Relaxed structures: R-3m RbYS2(0001) on Fm-3m BaTe(100)

10 cells of RbYS2(0001) on 6 of BaTe(100), with [1-540] along [01-3]; the film is strained by +4.1% and +0.1% in the plane and −1.4% along its normal. The learned potential PET-MAD placed the film on the substrate, for up to three pairs of terminations. DFT then relaxed up to 6 Å on each side of the interface, with the rest of the substrate held and the rest of the film rigid, and the same atoms of each slab alone.

The interface (36 Ba, 30 Rb, 60 S, 36 Te and 30 Y atoms), relaxed in r2SCAN+rVV10:
192
Lattice="4.9642 9.9285 0 -9.9285 9.9285 0 0 0 56" pbc="T T F"
Te -4.959 4.969 6.701
Te 0.005 4.969 6.701
Te -9.924 9.933 6.701
Te -4.959 9.933 6.701
Te 0.005 9.933 6.701
Te -4.959 14.898 6.701
Ba -2.476 2.485 6.78
Ba -7.44 7.449 6.78
Ba -2.476 7.449 6.78
Ba 2.488 7.449 6.78
Ba -7.44 12.414 6.78
Ba -2.476 12.414 6.78
Te -2.478 2.489 10.202
Ba -4.958 4.97 10.181
Ba 0.006 4.97 10.181
Te -7.442 7.453 10.202
Te -2.478 7.453 10.202
Te 2.486 7.453 10.202
Ba -9.922 9.934 10.181
Ba -4.958 9.934 10.181
Ba 0.006 9.934 10.181
Te -7.442 12.417 10.202
Te -2.478 12.417 10.202
Ba -4.958 14.898 10.181
Te 0 0 13.704
Ba -2.482 2.482 13.704
Te -4.964 4.964 13.704
Te 0 4.964 13.704
Ba -7.446 7.446 13.704
Ba -2.482 7.446 13.704
Ba 2.482 7.446 13.704
Te -4.964 9.928 13.704
Te 0 9.929 13.704
Ba -7.446 12.411 13.704
Ba -2.482 12.411 13.704
Te -4.964 14.893 13.704
Ba 0 0 17.214
Te -2.482 2.482 17.214
Ba -4.964 4.964 17.214
Ba 0 4.964 17.214
Te -7.446 7.446 17.214
Te -2.482 7.446 17.214
Te 2.482 7.446 17.214
Ba -4.964 9.928 17.214
Ba 0 9.929 17.214
Te -7.446 12.411 17.214
Te -2.482 12.411 17.214
Ba -4.964 14.893 17.214
Te -0.005 4.976 20.647
Ba -2.495 2.503 20.708
Ba 2.479 7.45 20.694
Ba -2.505 7.478 20.744
Te 0.004 9.944 20.716
Te 4.957 9.923 20.667
Ba -7.441 12.393 20.715
Te -4.982 14.888 20.737
Ba -2.471 17.355 20.744
Te -4.956 4.972 20.792
Te -4.977 9.933 20.794
Ba -2.488 12.422 20.768
Ba 0.019 4.994 23.994
Ba 4.901 9.895 24.04
Ba 0.104 9.993 24.15
Te -2.405 2.53 24.191
Te 2.455 7.444 24.174
Te -2.428 7.535 24.235
Te -7.536 12.365 24.198
Ba -5.084 14.857 24.201
Te -2.527 17.301 24.22
Te -2.482 12.426 24.257
Ba -4.88 4.995 24.354
Ba -5.03 9.92 24.355
Rb 0.183 2.56 27.448
Rb -0.816 6.583 27.5
Rb -1.914 10.48 27.496
Rb -2.788 14.433 27.492
Rb -3.759 18.388 27.508
S -1.511 4.24 29.426
S -6.47 9.193 29.443
S 4.442 10.186 29.409
S 0.434 11.156 29.421
S -0.524 15.141 29.42
S -4.504 16.122 29.43
S 1.448 7.199 29.479
S -2.517 8.198 29.47
S -3.522 12.164 29.459
S -7.488 13.162 29.465
Y 3.728 7.869 30.85
Y 2.735 11.839 30.826
Y 0.806 4.903 30.915
Y -3.211 5.878 30.858
Y -0.183 8.873 30.919
Y -4.213 9.852 30.884
Y -8.13 10.867 30.899
Y -1.176 12.837 30.903
Y -5.216 13.824 30.867
Y -2.166 16.813 30.903
S 0.085 2.578 32.317
S -0.901 6.554 32.338
S -4.847 7.546 32.33
S 2.116 9.556 32.318
S -1.885 10.535 32.336
S -5.841 11.527 32.339
S 1.115 13.508 32.311
S -2.872 14.502 32.317
S -6.823 15.507 32.336
S -3.87 18.469 32.309
Rb -1.571 4.27 34.635
Rb 1.408 7.248 34.635
Rb -2.563 8.241 34.635
Rb -6.535 9.234 34.635
Rb 4.386 10.227 34.635
Rb 0.415 11.22 34.635
Rb -3.556 12.213 34.635
Rb -7.528 13.205 34.635
Rb -0.578 15.191 34.635
Rb -4.549 16.184 34.635
S 0.751 4.926 36.947
S -3.221 5.919 36.947
S 3.729 7.905 36.947
S -0.242 8.898 36.947
S -4.214 9.891 36.947
S -8.185 10.883 36.947
S 2.736 11.876 36.947
S -1.235 12.869 36.947
S -5.207 13.862 36.947
S -2.228 16.84 36.947
Y 0.084 2.616 38.39
Y -0.909 6.587 38.39
Y -4.88 7.58 38.39
Y 2.07 9.566 38.39
Y -1.902 10.558 38.39
Y -5.873 11.551 38.39
Y 1.077 13.537 38.39
Y -2.895 14.53 38.39
Y -6.866 15.523 38.39
Y -3.887 18.501 38.39
S -1.576 4.274 39.835
S 1.403 7.253 39.835
S -2.568 8.246 39.835
S -6.54 9.239 39.835
S 4.381 10.231 39.835
S 0.41 11.224 39.835
S -3.561 12.217 39.835
S -7.533 13.21 39.835
S -0.583 15.196 39.835
S -4.554 16.189 39.835
Rb 0.746 4.932 42.146
Rb -3.225 5.925 42.146
Rb 3.725 7.91 42.146
Rb -0.247 8.903 42.146
Rb -4.218 9.896 42.146
Rb -8.19 10.889 42.146
Rb 2.732 11.882 42.146
Rb -1.24 12.874 42.146
Rb -5.211 13.867 42.146
Rb -2.232 16.846 42.146
S 0.081 2.64 44.436
S -0.912 6.611 44.436
S -4.923 7.594 44.438
S 2.027 9.58 44.438
S -1.904 10.582 44.436
S -5.916 11.565 44.438
S 1.034 13.551 44.438
S -2.897 14.554 44.436
S -6.908 15.537 44.438
S -3.89 18.525 44.436
Y -1.629 4.289 45.855
Y 1.397 7.278 45.919
Y -2.622 8.261 45.855
Y -6.546 9.264 45.919
Y 4.328 10.246 45.855
Y 0.404 11.249 45.919
Y -3.614 12.232 45.855
Y -7.539 13.235 45.919
Y -0.589 15.221 45.919
Y -4.607 16.203 45.855
S 0.685 4.962 47.337
S -3.253 5.969 47.303
S 3.697 7.954 47.303
S -0.308 8.933 47.337
S -4.246 9.94 47.303
S -8.251 10.919 47.337
S 2.704 11.926 47.303
S -1.301 12.905 47.337
S -5.239 13.911 47.303
S -2.294 16.876 47.337
Rb -0.017 2.663 49.352
Rb -1.01 6.635 49.352
Rb -2.003 10.606 49.352
Rb -2.995 14.577 49.352
Rb -3.988 18.549 49.352

The strained slab of R-3m RbYS2(0001) alone (30 Rb, 60 S and 30 Y atoms), relaxed in r2SCAN+rVV10:
120
Lattice="4.9642 9.9285 0 -9.9285 9.9285 0 0 0 35.84" pbc="T T F"
Rb 0.182 2.55 6.995
Rb -0.809 6.518 6.994
Rb -1.8 10.494 6.994
Rb -2.796 14.465 6.994
Rb -3.788 18.437 6.994
S -1.512 4.23 8.955
S 1.441 7.198 8.989
S -2.505 8.202 8.953
S -6.502 9.184 8.989
S 4.445 10.188 8.954
S 0.448 11.169 8.99
S -3.497 12.174 8.953
S -7.495 13.155 8.989
S -0.545 15.141 8.989
S -4.491 16.145 8.954
Y 0.805 4.904 10.445
Y -3.221 5.883 10.382
Y 3.729 7.868 10.382
Y -0.188 8.875 10.445
Y -4.213 9.854 10.381
Y -8.13 10.861 10.445
Y 2.736 11.839 10.383
Y -1.181 12.846 10.445
Y -5.206 13.825 10.382
Y -2.173 16.818 10.445
S 0.088 2.586 11.859
S -0.905 6.557 11.858
S -4.837 7.561 11.854
S 2.113 9.546 11.855
S -1.898 10.528 11.858
S -5.83 11.532 11.854
S 1.12 13.518 11.855
S -2.89 14.5 11.858
S -6.823 15.504 11.854
S -3.883 18.471 11.858
Rb -1.574 4.273 14.166
Rb 1.404 7.252 14.166
Rb -2.567 8.245 14.166
Rb -6.538 9.238 14.166
Rb 4.383 10.23 14.166
Rb 0.412 11.223 14.166
Rb -3.56 12.216 14.166
Rb -7.531 13.209 14.166
Rb -0.581 15.195 14.166
Rb -4.553 16.188 14.166
S 0.747 4.93 16.478
S -3.224 5.923 16.478
S 3.726 7.909 16.478
S -0.246 8.901 16.478
S -4.217 9.894 16.478
S -8.188 10.887 16.478
S 2.733 11.88 16.478
S -1.239 12.873 16.478
S -5.21 13.866 16.478
S -2.231 16.844 16.478
Y 0.08 2.619 17.921
Y -0.912 6.591 17.921
Y -4.884 7.583 17.921
Y 2.066 9.569 17.921
Y -1.905 10.562 17.921
Y -5.877 11.555 17.921
Y 1.073 13.541 17.921
Y -2.898 14.533 17.921
Y -6.869 15.526 17.921
Y -3.891 18.505 17.921
S -1.579 4.278 19.365
S 1.399 7.257 19.365
S -2.572 8.249 19.365
S -6.543 9.242 19.365
S 4.378 10.235 19.365
S 0.407 11.228 19.365
S -3.565 12.221 19.365
S -7.536 13.214 19.365
S -0.586 15.199 19.365
S -4.558 16.192 19.365
Rb 0.743 4.935 21.677
Rb -3.229 5.928 21.677
Rb 3.721 7.914 21.677
Rb -0.25 8.907 21.677
Rb -4.222 9.9 21.677
Rb -8.193 10.892 21.677
Rb 2.728 11.885 21.677
Rb -1.243 12.878 21.677
Rb -5.214 13.871 21.677
Rb -2.236 16.849 21.677
S 0.078 2.643 23.966
S -0.915 6.615 23.966
S -4.926 7.598 23.969
S 2.024 9.583 23.969
S -1.908 10.586 23.966
S -5.919 11.569 23.969
S 1.031 13.555 23.969
S -2.901 14.557 23.966
S -6.912 15.54 23.969
S -3.894 18.529 23.966
Y -1.632 4.293 25.386
Y 1.393 7.282 25.449
Y -2.625 8.264 25.386
Y -6.55 9.267 25.449
Y 4.325 10.25 25.386
Y 0.4 11.253 25.449
Y -3.618 12.236 25.386
Y -7.542 13.239 25.449
Y -0.593 15.224 25.449
Y -4.611 16.207 25.386
S -3.257 5.972 26.833
S 3.693 7.958 26.833
S -4.25 9.944 26.833
S 2.7 11.929 26.833
S -5.242 13.915 26.833
S 0.681 4.965 26.867
S -0.312 8.937 26.867
S -8.254 10.922 26.867
S -1.305 12.908 26.867
S -2.297 16.88 26.867
Rb -0.021 2.667 28.882
Rb -1.013 6.638 28.882
Rb -2.006 10.61 28.882
Rb -2.999 14.581 28.882
Rb -3.992 18.552 28.882
